Relaxed point defects in HfSe2S (P21/m)

Each is one defect in a periodic cell, named by the atoms that it adds and removes. Nearby atoms may have rearranged, and its site needn't be the most stable one. Unless it was free, the lattice is the bulk crystal's, which may come from another functional.

One Se vacancy (Hf12S12Se23, charge -2), loosely relaxed in r2SCAN+rVV10:
47
Lattice="4.0125 0 9.2464 10.5045 0 -0.0071 0 11.0134 0" pbc="T T T"
Se 10.015 2.766 1.544
Se 7.072 10.118 1.542
Se 1.906 2.734 1.58
Se 4.759 2.766 1.603
Se 1.849 6.423 1.614
Se 4.693 6.424 1.599
Se 7.086 6.371 1.556
Se 9.962 6.46 1.61
Se 1.837 10.057 1.598
Se 4.682 10.126 1.617
Se 9.952 10.096 1.626
Se 7.153 2.743 1.758
Hf 11.181 0.932 3.24
Hf 11.18 4.573 3.241
Hf 5.893 8.26 3.204
Hf 5.903 0.941 3.293
Hf 5.907 4.57 3.294
Hf 11.146 8.26 3.303
S 8.493 8.259 4.089
S 3.293 0.924 4.194
S 8.57 0.927 4.155
S 3.293 4.58 4.193
S 8.571 4.584 4.153
S 3.251 8.257 4.213
S 11.223 2.753 4.965
S 5.896 6.458 5.019
S 5.896 10.067 5.016
S 5.921 2.757 5.095
S 11.119 6.382 5.093
S 11.123 10.142 5.095
Hf 8.452 6.442 5.894
Hf 8.453 10.085 5.896
Hf 8.665 2.757 6.033
Hf 3.277 6.377 6.019
Hf 3.277 10.137 6.016
Hf 3.39 2.754 6.064
Se 7.706 4.722 7.547
Se 4.631 0.841 7.582
Se 7.714 0.809 7.56
Se 12.643 0.996 7.645
Se 12.613 4.487 7.646
Se 4.613 4.676 7.589
Se 12.566 8.238 7.644
Se 4.456 8.278 7.638
Se 7.283 8.251 7.595
Se 9.668 8.273 7.586
Se 10.298 2.766 7.882

One S vacancy (Hf12S11Se24, charge -1, atomic moments summing to 0.6 μB), loosely relaxed in r2SCAN+rVV10:
47
Lattice="4.0125 0 9.2464 10.5045 0 -0.0071 0 11.0134 0" pbc="T T T"
Se 7.196 2.802 1.571
Se 9.923 2.781 1.574
Se 1.883 6.438 1.584
Se 4.739 6.418 1.611
Se 7.147 6.435 1.59
Se 9.98 6.418 1.622
Se 7.228 10.067 1.577
Se 9.936 10.05 1.58
Se 1.919 2.702 1.684
Se 4.699 2.667 1.712
Se 1.946 10.186 1.704
Se 4.709 10.152 1.707
Hf 6.092 0.908 3.211
Hf 11.055 0.925 3.204
Hf 5.946 4.572 3.242
Hf 11.189 4.571 3.236
Hf 5.959 8.282 3.239
Hf 11.201 8.288 3.238
S 8.571 0.918 4.203
S 3.312 4.571 4.187
S 8.564 4.575 4.206
S 3.32 8.274 4.197
S 8.576 8.274 4.205
S 5.892 2.713 5.025
S 11.241 2.709 5.025
S 5.94 6.429 5.033
S 11.203 6.426 5.027
S 5.903 10.138 5.034
S 11.252 10.145 5.027
Hf 3.298 2.783 6.028
Hf 8.559 2.758 6.026
Hf 3.316 6.415 5.987
Hf 8.566 6.425 6.003
Hf 3.322 10.078 6.02
Hf 8.567 10.094 6.02
Se 4.554 0.939 7.56
Se 9.8 0.929 7.619
Se 12.611 0.903 7.633
Se 4.578 4.596 7.594
Se 7.318 4.58 7.638
Se 9.816 4.598 7.599
Se 12.575 4.551 7.619
Se 12.586 8.248 7.61
Se 4.563 8.296 7.595
Se 7.34 8.253 7.647
Se 9.817 8.278 7.613
Se 7.357 0.905 7.678

One interstitial Hf atom (Hf13S12Se24, charge -5, atomic moments summing to 0.7 μB), loosely relaxed in r2SCAN+rVV10:
49
Lattice="4.0125 0 9.2464 10.5045 0 -0.0071 0 11.0134 0" pbc="T T T"
Hf 0.234 8.256 0.372
Se 4.723 2.745 1.566
Se 10 2.743 1.582
Se 1.921 2.777 1.609
Se 7.173 2.757 1.599
Se 7.145 6.418 1.607
Se 1.934 6.57 1.609
Se 1.947 10.004 1.614
Se 4.629 10.084 1.637
Se 7.114 10.096 1.595
Se 4.649 6.423 1.655
Se 9.662 6.388 1.796
Se 9.669 10.1 1.82
Hf 11.196 0.837 3.21
Hf 5.925 0.877 3.197
Hf 5.939 4.63 3.2
Hf 11.205 4.679 3.216
Hf 5.909 8.261 3.182
Hf 11.17 8.268 3.346
S 3.32 0.886 4.212
S 8.587 0.924 4.213
S 3.319 4.621 4.217
S 8.585 4.579 4.222
S 3.308 8.261 4.277
S 8.574 8.256 4.27
S 5.932 2.752 4.988
S 11.217 2.761 4.962
S 5.98 6.404 5.005
S 5.979 10.124 4.993
S 11.222 6.385 5.099
S 11.23 10.144 5.101
Hf 8.592 2.746 6.037
Hf 3.314 2.75 6.016
Hf 3.338 6.425 6.084
Hf 8.632 6.411 6.063
Hf 3.338 10.108 6.087
Hf 8.638 10.111 6.058
Se 4.999 8.272 7.187
Se 4.624 0.923 7.597
Se 7.312 0.913 7.594
Se 12.556 0.946 7.607
Se 9.88 0.953 7.609
Se 4.617 4.584 7.614
Se 7.308 4.585 7.599
Se 9.871 4.561 7.614
Se 12.566 4.558 7.608
Se 7.505 8.275 7.646
Se 9.908 8.261 7.626
Se 12.681 8.231 7.849

One interstitial Se atom (Hf12S12Se25, charge +4), loosely relaxed in r2SCAN+rVV10:
49
Lattice="4.0125 0 9.2464 10.5045 0 -0.0071 0 11.0134 0" pbc="T T T"
Se 1.896 2.767 1.577
Se 7.186 2.773 1.561
Se 10.014 2.785 1.629
Se 4.822 6.276 1.635
Se 10.066 6.44 1.57
Se 7.195 6.462 1.627
Se 1.897 10.053 1.635
Se 7.137 10.08 1.585
Se 10.018 10.115 1.582
Se 4.772 10.214 1.558
Se 4.793 2.763 1.655
Se 1.949 6.43 1.771
Hf 11.209 0.956 3.231
Hf 6.027 1.055 3.315
Hf 6.046 4.531 3.336
Hf 11.223 4.55 3.31
Hf 5.966 8.252 3.262
Hf 11.203 8.278 3.304
S 3.325 1.02 4.075
S 8.602 0.982 4.15
S 3.343 4.572 4.193
S 8.613 4.559 4.176
S 3.381 8.241 4.21
S 8.552 8.267 4.204
S 5.904 10.15 4.991
S 11.211 2.742 5.086
S 5.996 2.767 5.136
S 5.937 6.404 5.069
S 11.197 6.459 5.117
S 11.203 10.116 5.078
Hf 3.297 10.255 5.769
Hf 8.56 6.343 5.931
Hf 8.582 10.225 5.885
Hf 3.303 2.76 6.003
Hf 8.607 2.768 6.046
Hf 3.327 6.356 5.998
Se 6.787 8.398 7.149
Se 4.526 0.72 7.584
Se 9.801 0.863 7.624
Se 12.655 0.982 7.64
Se 9.813 8.193 7.635
Se 12.879 8.455 7.64
Se 7.397 0.945 7.663
Se 4.53 4.393 7.672
Se 9.794 4.555 7.65
Se 7.391 4.681 7.7
Se 12.647 4.674 7.695
Se 4.523 7.677 8.129
Se 7.965 8.257 9.174

One interstitial Se atom (Hf12S12Se25, charge -4), loosely relaxed in r2SCAN+rVV10:
49
Lattice="4.0125 0 9.2464 10.5045 0 -0.0071 0 11.0134 0" pbc="T T T"
Se 9.951 2.789 1.642
Se 4.694 10.038 1.605
Se 1.94 10.093 1.606
Se 7.183 10.117 1.631
Se 9.958 10.088 1.633
Se 1.949 2.812 1.663
Se 4.706 2.765 1.655
Se 7.222 2.786 1.651
Se 7.207 6.44 1.674
Se 9.881 6.414 1.683
Se 1.908 6.383 1.837
Se 4.661 6.309 1.897
Hf 5.92 0.93 3.209
Hf 11.227 0.948 3.205
Hf 6.004 4.568 3.326
Hf 11.154 4.618 3.322
Hf 5.946 8.241 3.261
Hf 11.158 8.238 3.274
S 3.324 0.943 4.216
S 8.621 0.963 4.166
S 3.284 8.252 4.244
S 8.595 8.304 4.199
S 3.298 4.583 4.308
S 8.562 4.662 4.306
S 5.847 10.146 4.963
S 11.297 10.16 5
S 5.954 2.71 5.068
S 11.226 2.748 5.072
S 5.922 6.409 5.104
S 11.158 6.448 5.124
Hf 3.325 2.746 6.045
Hf 8.639 2.756 5.976
Hf 8.834 10.16 5.976
Hf 3.243 6.472 6.085
Hf 3.293 10.075 6.053
Hf 8.469 6.588 6.202
Se 6.973 8.708 7.004
Se 9.968 8.49 7.536
Se 4.631 0.937 7.618
Se 7.464 0.873 7.603
Se 7.32 4.282 7.641
Se 12.64 0.901 7.693
Se 9.918 1.065 7.667
Se 12.58 4.547 7.687
Se 4.523 4.621 7.684
Se 9.728 4.691 7.71
Se 4.419 8.264 7.674
Se 12.472 8.293 7.653
Se 7.57 7.215 8.643

One interstitial Se atom (Hf12S12Se25, charge +3, atomic moments summing to 0.7 μB), loosely relaxed in r2SCAN+rVV10:
49
Lattice="4.0125 0 9.2464 10.5045 0 -0.0071 0 11.0134 0" pbc="T T T"
Se 7.189 2.762 1.535
Se 1.901 2.766 1.584
Se 4.789 2.772 1.643
Se 10.016 2.787 1.641
Se 7.184 6.44 1.602
Se 10.052 6.459 1.607
Se 1.912 10.069 1.633
Se 7.163 10.072 1.577
Se 10.021 10.112 1.623
Se 4.801 6.298 1.713
Se 1.945 6.422 1.75
Se 4.782 10.224 1.707
Hf 11.216 0.955 3.243
Hf 6.044 1.008 3.266
Hf 6.038 4.525 3.297
Hf 11.224 4.566 3.311
Hf 5.987 8.255 3.259
Hf 11.223 8.281 3.307
S 3.317 1.034 4.105
S 8.609 0.985 4.157
S 3.329 4.564 4.203
S 8.611 4.553 4.174
S 3.385 8.245 4.225
S 8.562 8.27 4.2
S 5.94 6.376 5.047
S 5.913 10.154 5
S 11.207 2.749 5.092
S 5.981 2.752 5.112
S 11.203 6.458 5.114
S 11.211 10.116 5.086
Hf 3.299 10.263 5.778
Hf 8.546 6.34 5.92
Hf 8.578 10.224 5.89
Hf 3.307 2.765 6.011
Hf 8.587 2.765 6.041
Hf 3.33 6.355 5.99
Se 6.813 8.38 7.081
Se 4.523 0.718 7.602
Se 9.792 0.865 7.631
Se 12.653 0.987 7.649
Se 9.781 4.558 7.645
Se 9.796 8.207 7.592
Se 12.879 8.455 7.641
Se 7.393 0.938 7.67
Se 4.527 4.397 7.687
Se 7.38 4.686 7.692
Se 12.644 4.688 7.697
Se 4.544 7.691 8.082
Se 7.938 8.25 9.106

One interstitial S atom (Hf12S13Se24, charge +4), loosely relaxed in r2SCAN+rVV10:
49
Lattice="4.0125 0 9.2464 10.5045 0 -0.0071 0 11.0134 0" pbc="T T T"
Se 1.392 10.034 0.332
Se 4.813 10.649 0.97
Se 1.936 2.66 1.602
Se 7.169 2.68 1.592
Se 4.779 2.956 1.635
Se 1.933 6.418 1.622
Se 10.041 2.77 1.664
Se 7.159 6.374 1.661
Se 10.041 6.484 1.684
Se 4.786 6.635 1.723
Se 6.9 9.935 1.711
Se 9.95 10.135 1.666
S 2.465 10.025 2.238
Hf 11.288 0.942 3.34
Hf 5.968 0.994 3.281
Hf 6.002 4.591 3.298
Hf 11.239 4.58 3.263
Hf 11.289 8.199 3.379
Hf 5.999 8.095 3.558
S 3.397 0.932 4.245
S 8.642 0.886 4.196
S 3.325 4.583 4.188
S 8.607 4.633 4.176
S 8.608 8.256 4.204
S 3.402 8.213 4.314
S 11.214 2.74 5.126
S 5.981 2.762 5.109
S 11.232 6.391 5.127
S 5.942 10.126 5.101
S 11.261 10.097 5.137
S 5.987 6.313 5.235
Hf 8.602 2.854 5.908
Hf 3.291 2.817 5.976
Hf 3.293 6.311 6.025
Hf 8.618 10.053 5.996
Hf 8.623 6.407 6.053
Hf 3.363 10.095 6.062
Se 7.413 0.998 7.491
Se 9.815 4.479 7.645
Se 12.663 0.93 7.701
Se 4.526 0.951 7.743
Se 4.53 4.515 7.664
Se 7.435 4.641 7.71
Se 12.641 4.604 7.746
Se 4.549 8.129 7.73
Se 9.81 8.159 7.717
Se 7.424 8.336 7.675
Se 12.679 8.305 7.731
Se 9.74 0.721 7.942

One interstitial S atom (Hf12S13Se24, charge +3, atomic moments summing to 0.7 μB), loosely relaxed in r2SCAN+rVV10:
49
Lattice="4.0125 0 9.2464 10.5045 0 -0.0071 0 11.0134 0" pbc="T T T"
Se 1.439 10.009 0.378
Se 4.793 10.639 1.022
Se 1.946 2.66 1.602
Se 7.17 2.669 1.594
Se 4.781 2.959 1.623
Se 1.944 6.42 1.625
Se 10.052 2.777 1.664
Se 7.163 6.37 1.656
Se 10.053 6.483 1.683
Se 4.791 6.634 1.707
Se 6.906 9.936 1.706
Se 9.979 10.135 1.705
S 2.467 10.045 2.29
Hf 5.964 0.993 3.286
Hf 11.303 0.953 3.343
Hf 5.997 4.586 3.296
Hf 11.254 4.581 3.271
Hf 11.298 8.205 3.373
Hf 5.996 8.088 3.551
S 8.638 0.885 4.194
S 3.338 4.583 4.219
S 8.613 4.618 4.177
S 8.602 8.254 4.204
S 3.393 0.955 4.253
S 3.402 8.205 4.313
S 11.217 2.749 5.126
S 5.996 2.768 5.097
S 11.224 6.393 5.121
S 5.936 10.123 5.089
S 11.252 10.099 5.135
S 5.996 6.301 5.214
Hf 8.61 2.829 5.917
Hf 3.3 2.791 6.031
Hf 8.618 6.4 6.043
Hf 8.6 10.056 5.995
Hf 3.281 6.348 6.057
Hf 3.338 10.098 6.06
Se 7.391 0.992 7.498
Se 9.822 4.489 7.632
Se 4.538 8.134 7.635
Se 12.635 0.936 7.697
Se 4.511 0.956 7.668
Se 4.539 4.534 7.668
Se 7.436 4.625 7.707
Se 9.803 8.168 7.688
Se 7.408 8.314 7.664
Se 12.658 8.31 7.737
Se 12.643 4.606 7.763
Se 9.726 0.731 7.912

Hf in place of one Se atom (Hf13S12Se23, charge +2), loosely relaxed in r2SCAN+rVV10:
48
Lattice="4.0125 0 9.2464 10.5045 0 -0.0071 0 11.0134 0" pbc="T T T"
Se 4.764 2.779 1.521
Se 10.054 2.844 1.5
Se 1.949 2.662 1.636
Se 7.262 2.705 1.608
Se 1.873 6.36 1.562
Se 7.074 6.379 1.607
Se 9.988 6.482 1.622
Se 1.915 10.023 1.575
Se 7.227 10.029 1.564
Se 4.73 10.157 1.573
Se 10.015 10.17 1.554
Se 4.683 6.462 1.692
Hf 11.203 0.916 3.234
Hf 11.215 4.594 3.239
Hf 11.214 8.257 3.238
Hf 5.968 0.919 3.339
Hf 5.905 4.635 3.339
Hf 5.907 8.213 3.346
S 8.572 0.918 4.118
S 8.531 4.666 4.122
S 8.528 8.191 4.122
S 3.263 0.909 4.222
S 3.314 4.534 4.232
S 3.317 8.309 4.235
S 11.127 2.749 5.044
S 11.133 10.095 5.042
S 5.957 2.731 5.066
S 5.929 6.425 5.108
S 11.178 6.428 5.051
S 5.958 10.121 5.071
Hf 8.561 2.833 5.837
Hf 8.564 10.022 5.837
Hf 3.276 6.422 5.999
Hf 8.575 6.429 5.999
Hf 3.227 2.678 6.114
Hf 3.23 10.164 6.123
Se 4.573 0.921 7.533
Se 8.075 0.918 7.649
Se 12.07 0.906 7.585
Se 9.768 4.519 7.602
Se 4.494 4.588 7.623
Se 7.368 4.562 7.611
Se 4.496 8.282 7.631
Se 7.376 8.279 7.621
Se 9.772 8.379 7.62
Se 12.605 4.589 7.695
Se 12.608 8.228 7.699
Hf 10.198 0.889 9.188

Hf in place of one Se atom (Hf13S12Se23, charge +4), loosely relaxed in r2SCAN+rVV10:
48
Lattice="4.0125 0 9.2464 10.5045 0 -0.0071 0 11.0134 0" pbc="T T T"
Hf 6.133 0.882 0.038
Se 4.77 2.785 1.526
Se 10.057 2.879 1.5
Se 1.875 6.328 1.523
Se 1.883 9.979 1.488
Se 7.233 9.972 1.517
Se 1.947 2.614 1.633
Se 7.089 6.335 1.587
Se 4.697 6.508 1.646
Se 9.993 6.51 1.577
Se 4.722 10.247 1.644
Se 9.988 10.209 1.628
Se 7.28 2.647 1.65
Hf 11.213 4.618 3.216
Hf 11.217 8.24 3.209
Hf 11.201 0.92 3.258
Hf 5.9 4.679 3.332
Hf 5.918 8.166 3.342
Hf 5.959 0.928 3.467
S 8.534 4.693 4.1
S 8.536 8.165 4.099
S 3.287 0.91 4.231
S 8.556 0.916 4.173
S 3.314 4.585 4.168
S 3.324 8.267 4.172
S 11.135 2.769 5.045
S 11.184 6.431 5.041
S 11.153 10.076 5.045
S 5.929 2.784 5.116
S 5.931 6.423 5.12
S 5.94 10.076 5.113
Hf 8.566 2.908 5.815
Hf 8.583 9.944 5.816
Hf 3.216 2.797 5.994
Hf 3.273 6.424 6.001
Hf 8.59 6.43 6.009
Hf 3.228 10.054 6.006
Se 12.312 0.905 7.546
Se 8.24 0.914 7.641
Se 9.776 4.535 7.613
Se 4.491 4.597 7.608
Se 7.375 4.564 7.623
Se 4.494 8.277 7.618
Se 7.384 8.279 7.626
Se 9.783 8.359 7.637
Se 12.599 4.584 7.675
Se 12.602 8.228 7.671
Se 4.17 0.933 7.797

Hf in place of one Se atom (Hf13S12Se23, charge -2), loosely relaxed in r2SCAN+rVV10:
48
Lattice="4.0125 0 9.2464 10.5045 0 -0.0071 0 11.0134 0" pbc="T T T"
Hf 6.164 0.921 0.167
Se 7.122 6.459 1.546
Se 1.973 2.765 1.612
Se 9.997 2.77 1.572
Se 1.921 6.441 1.566
Se 4.685 6.387 1.638
Se 9.989 6.415 1.611
Se 2.005 10.104 1.617
Se 10.016 10.068 1.573
Se 4.618 2.618 1.663
Se 7.392 2.736 1.673
Se 4.608 10.154 1.655
Se 7.37 10.163 1.671
Hf 11.214 0.917 3.131
Hf 5.938 4.525 3.19
Hf 11.222 4.544 3.193
Hf 5.93 8.308 3.211
Hf 11.24 8.313 3.183
Hf 5.994 0.911 3.32
S 8.551 4.654 4.118
S 8.537 8.197 4.116
S 8.588 0.911 4.15
S 3.238 0.914 4.285
S 3.302 4.507 4.253
S 3.313 8.336 4.256
S 11.12 2.734 5.033
S 5.926 6.41 4.985
S 11.175 6.435 5.007
S 11.123 10.112 5.035
S 5.984 2.753 5.059
S 5.969 10.101 5.073
Hf 8.548 2.822 5.837
Hf 8.532 10.023 5.836
Hf 3.282 6.417 5.953
Hf 8.544 6.428 5.957
Hf 3.19 2.644 6.164
Hf 3.186 10.196 6.167
Se 4.603 0.914 7.528
Se 9.752 4.539 7.599
Se 4.484 4.593 7.632
Se 7.333 4.567 7.583
Se 4.49 8.274 7.619
Se 7.333 8.252 7.603
Se 9.754 8.356 7.596
Se 8.146 0.906 7.657
Se 12.036 0.928 7.656
Se 12.572 4.616 7.674
Se 12.575 8.21 7.68

Hf in place of one Se atom (Hf13S12Se23, charge +3, atomic moments summing to 0.6 μB), loosely relaxed in r2SCAN+rVV10:
48
Lattice="4.0125 0 9.2464 10.5045 0 -0.0071 0 11.0134 0" pbc="T T T"
Se 4.769 2.786 1.525
Se 10.052 2.878 1.507
Se 1.872 6.327 1.544
Se 1.896 9.975 1.527
Se 7.229 10.005 1.538
Se 1.945 2.628 1.626
Se 7.273 2.655 1.615
Se 7.083 6.344 1.586
Se 4.692 6.499 1.65
Se 9.992 6.508 1.597
Se 4.724 10.218 1.6
Se 10.001 10.209 1.592
Hf 11.205 0.921 3.249
Hf 11.21 4.609 3.238
Hf 11.215 8.247 3.233
Hf 5.899 4.659 3.324
Hf 5.913 8.185 3.335
Hf 5.96 0.928 3.392
S 8.559 0.922 4.147
S 8.526 4.674 4.108
S 8.527 8.184 4.119
S 3.276 0.908 4.226
S 3.312 4.562 4.195
S 3.322 8.281 4.195
S 11.144 10.091 5.05
S 5.934 2.762 5.09
S 11.133 2.753 5.053
S 5.927 6.422 5.113
S 11.178 6.429 5.058
S 5.942 10.097 5.086
Hf 8.557 2.868 5.837
Hf 8.569 9.999 5.838
Hf 3.216 2.75 6.045
Hf 3.275 6.423 6.002
Hf 8.583 6.421 6.002
Hf 3.224 10.092 6.052
Se 4.389 0.923 7.641
Se 12.24 0.896 7.608
Se 9.768 4.51 7.625
Se 4.488 4.587 7.622
Se 7.369 4.572 7.627
Se 4.491 8.268 7.629
Se 7.378 8.275 7.616
Se 9.773 8.375 7.635
Se 8.147 0.929 7.68
Se 12.599 4.602 7.681
Se 12.602 8.228 7.684
Hf 10.215 0.889 9.207

Hf in place of one Se atom (Hf13S12Se23, charge +1, atomic moments summing to 0.7 μB), loosely relaxed in r2SCAN+rVV10:
48
Lattice="4.0125 0 9.2464 10.5045 0 -0.0071 0 11.0134 0" pbc="T T T"
Hf 6.187 0.882 0.014
Se 1.958 2.728 1.59
Se 4.68 2.712 1.597
Se 7.293 2.729 1.607
Se 9.997 2.762 1.56
Se 1.882 6.411 1.552
Se 7.082 6.409 1.585
Se 9.99 6.438 1.616
Se 1.965 10.097 1.589
Se 4.674 10.149 1.606
Se 7.311 10.084 1.612
Se 9.997 10.103 1.561
Se 4.687 6.433 1.676
Hf 11.21 0.916 3.195
Hf 11.219 4.58 3.219
Hf 11.224 8.277 3.214
Hf 5.97 0.913 3.337
Hf 5.911 4.605 3.296
Hf 5.918 8.249 3.297
S 8.577 0.917 4.136
S 8.535 4.661 4.119
S 8.533 8.191 4.121
S 3.255 0.913 4.245
S 3.314 4.53 4.233
S 3.318 8.319 4.236
S 11.132 2.748 5.037
S 11.18 6.43 5.031
S 11.132 10.1 5.038
S 5.964 2.735 5.067
S 5.929 6.427 5.067
S 5.965 10.113 5.074
Hf 8.561 2.828 5.839
Hf 8.562 10.023 5.839
Hf 3.28 6.425 5.981
Hf 8.569 6.427 5.984
Hf 3.219 2.672 6.125
Hf 3.214 10.174 6.133
Se 4.574 0.921 7.535
Se 12.057 0.906 7.611
Se 9.764 4.525 7.6
Se 4.491 4.596 7.621
Se 7.364 4.562 7.606
Se 4.493 8.285 7.626
Se 7.372 8.27 7.616
Se 9.769 8.37 7.616
Se 8.101 0.913 7.659
Se 12.602 4.595 7.691
Se 12.603 8.218 7.695

Hf in place of one Se atom (Hf13S12Se23, charge -1, atomic moments summing to 0.7 μB), loosely relaxed in r2SCAN+rVV10:
48
Lattice="4.0125 0 9.2464 10.5045 0 -0.0071 0 11.0134 0" pbc="T T T"
Hf 6.163 0.911 0.131
Se 1.978 2.758 1.596
Se 9.993 2.757 1.575
Se 1.907 6.444 1.56
Se 4.687 6.394 1.645
Se 7.109 6.441 1.555
Se 9.992 6.416 1.613
Se 1.992 10.116 1.604
Se 10.006 10.084 1.561
Se 4.625 10.163 1.643
Se 4.62 2.639 1.655
Se 7.366 2.722 1.661
Se 7.361 10.133 1.659
Hf 11.216 0.923 3.149
Hf 5.929 4.542 3.219
Hf 11.227 4.549 3.196
Hf 5.929 8.287 3.232
Hf 11.232 8.307 3.194
Hf 5.99 0.914 3.328
S 8.587 0.914 4.149
S 8.546 4.655 4.117
S 8.54 8.194 4.115
S 3.311 4.511 4.247
S 3.312 8.335 4.246
S 3.24 0.916 4.278
S 11.126 2.743 5.036
S 5.93 6.417 5.006
S 11.18 6.431 5.008
S 11.125 10.112 5.038
S 5.98 2.745 5.066
S 5.978 10.097 5.067
Hf 8.55 2.823 5.837
Hf 8.544 10.025 5.837
Hf 3.282 6.422 5.956
Hf 8.553 6.426 5.961
Hf 3.193 2.65 6.157
Hf 3.183 10.194 6.158
Se 4.591 0.912 7.526
Se 9.752 4.536 7.599
Se 4.482 4.596 7.628
Se 7.345 4.566 7.59
Se 4.487 8.282 7.616
Se 7.349 8.256 7.606
Se 9.758 8.359 7.6
Se 8.131 0.91 7.66
Se 12.035 0.926 7.651
Se 12.583 4.614 7.68
Se 12.585 8.208 7.689

Hf in place of one S atom (Hf13S11Se24, charge +2), loosely relaxed in r2SCAN+rVV10:
48
Lattice="4.0125 0 9.2464 10.5045 0 -0.0071 0 11.0134 0" pbc="T T T"
Se 4.764 2.707 1.452
Se 7.282 2.923 1.528
Se 7.284 9.911 1.519
Se 4.772 10.129 1.463
Se 1.788 6.424 1.58
Se 10.106 2.691 1.667
Se 2.028 2.773 1.722
Se 4.654 6.423 1.665
Se 7.054 6.417 1.651
Se 9.896 6.434 1.696
Se 2.031 10.075 1.722
Se 10.11 10.17 1.673
Hf 6.705 0.913 3.015
Hf 3.837 0.914 3.188
Hf 5.827 4.591 3.294
Hf 11.162 4.621 3.302
Hf 5.842 8.246 3.298
Hf 11.167 8.232 3.306
Hf 11.241 0.923 3.446
S 3.229 4.618 4.218
S 3.236 8.232 4.22
S 8.482 4.533 4.263
S 8.485 8.314 4.257
S 8.756 0.928 4.371
S 5.516 2.492 4.745
S 5.551 10.342 4.761
S 5.878 6.415 5.084
S 11.12 6.427 5.108
S 11.201 10.049 5.149
S 11.206 2.809 5.154
Hf 3.269 6.421 6.036
Hf 8.523 6.426 6.011
Hf 3.182 10.091 6.048
Hf 3.183 2.758 6.052
Hf 8.709 2.796 6.117
Hf 8.684 10.065 6.104
Se 4.458 0.915 7.6
Se 7.339 0.928 7.569
Se 4.522 4.553 7.602
Se 4.513 8.291 7.606
Se 12.552 0.918 7.697
Se 7.351 4.572 7.689
Se 12.613 4.603 7.737
Se 9.78 4.654 7.701
Se 9.767 8.209 7.695
Se 12.606 8.241 7.726
Se 7.34 8.287 7.679
Se 9.766 0.911 7.784

Hf in place of one S atom (Hf13S11Se24, charge +4, atomic moments summing to 1.2 μB), relaxed in r2SCAN+rVV10:
48
Lattice="4.0125 0 9.2464 10.5045 0 -0.0071 0 11.0134 0" pbc="T T T"
Se 1.873 10.104 1.321
Se 4.807 10.187 1.331
Se 7.131 2.843 1.432
Se 1.842 2.757 1.57
Se 9.923 2.895 1.581
Se 1.869 6.441 1.585
Se 7.157 6.404 1.582
Se 4.755 6.464 1.597
Se 9.97 6.455 1.623
Se 7.175 10.027 1.627
Se 10.009 10.106 1.644
Se 4.718 2.771 1.7
Hf 6.252 1.071 3.177
Hf 10.995 1.084 3.194
Hf 5.984 8.189 3.247
Hf 5.959 4.623 3.259
Hf 11.193 4.629 3.26
Hf 11.174 8.201 3.254
Hf 3.316 10.405 3.465
S 3.326 8.109 4.147
S 8.594 0.925 4.199
S 3.315 4.576 4.187
S 8.564 4.603 4.193
S 8.559 8.337 4.22
S 5.564 10.245 4.876
S 11.6 10.24 4.88
S 5.912 2.741 5.031
S 11.239 2.763 5.047
S 5.943 6.443 5.079
S 11.192 6.453 5.081
Hf 3.286 2.799 6.015
Hf 8.556 2.806 6.015
Hf 8.557 6.433 5.993
Hf 3.297 6.342 6.051
Hf 8.499 10.11 6.053
Hf 3.283 10.02 6.404
Se 9.821 0.92 7.517
Se 4.559 0.987 7.583
Se 4.527 4.544 7.633
Se 9.775 4.624 7.622
Se 9.811 8.318 7.555
Se 7.392 0.936 7.708
Se 12.619 4.538 7.68
Se 7.374 4.604 7.683
Se 4.564 8.12 7.699
Se 7.381 8.276 7.694
Se 12.629 0.959 7.81
Se 12.612 8.121 7.823

Hf in place of one S atom (Hf13S11Se24, charge +6), relaxed in r2SCAN+rVV10:
48
Lattice="4.0125 0 9.2464 10.5045 0 -0.0071 0 11.0134 0" pbc="T T T"
Se 1.758 9.445 1.026
Se 4.767 10.232 1.153
Se 4.947 2.918 1.438
Se 10.527 2.808 1.52
Se 7.374 2.925 1.583
Se 1.868 6.148 1.578
Se 9.977 6.344 1.589
Se 4.747 6.5 1.566
Se 7.144 6.479 1.609
Se 7.099 10.055 1.645
Se 10.117 10.227 1.684
Se 2.286 1.985 2.025
Hf 6.138 1.157 3.036
Hf 3.021 10.453 3.053
Hf 11.097 8.116 3.166
Hf 5.85 8.235 3.23
Hf 5.992 4.671 3.256
Hf 11.245 4.671 3.424
Hf 10.613 1.186 3.577
S 3.213 8.175 4.055
S 3.308 4.574 4.198
S 8.575 4.59 4.212
S 8.536 8.384 4.241
S 8.346 0.872 4.3
S 5.108 10.483 4.616
S 11.597 10.285 4.85
S 5.857 2.796 5.011
S 5.921 6.502 5.059
S 11.167 6.51 5.122
S 11.241 2.848 5.225
Hf 3.295 6.398 6.002
Hf 8.567 6.439 5.984
Hf 8.495 2.844 6.088
Hf 3.322 2.909 6.142
Hf 8.651 10.057 6.153
Hf 3.213 10.053 6.361
Se 4.628 8.168 7.482
Se 4.571 0.974 7.554
Se 9.827 0.977 7.567
Se 4.56 4.656 7.645
Se 9.77 4.655 7.633
Se 9.904 8.253 7.595
Se 7.381 0.881 7.704
Se 7.373 4.635 7.738
Se 7.462 8.255 7.722
Se 12.641 0.99 7.845
Se 12.651 4.65 7.765
Se 12.711 8.174 7.899
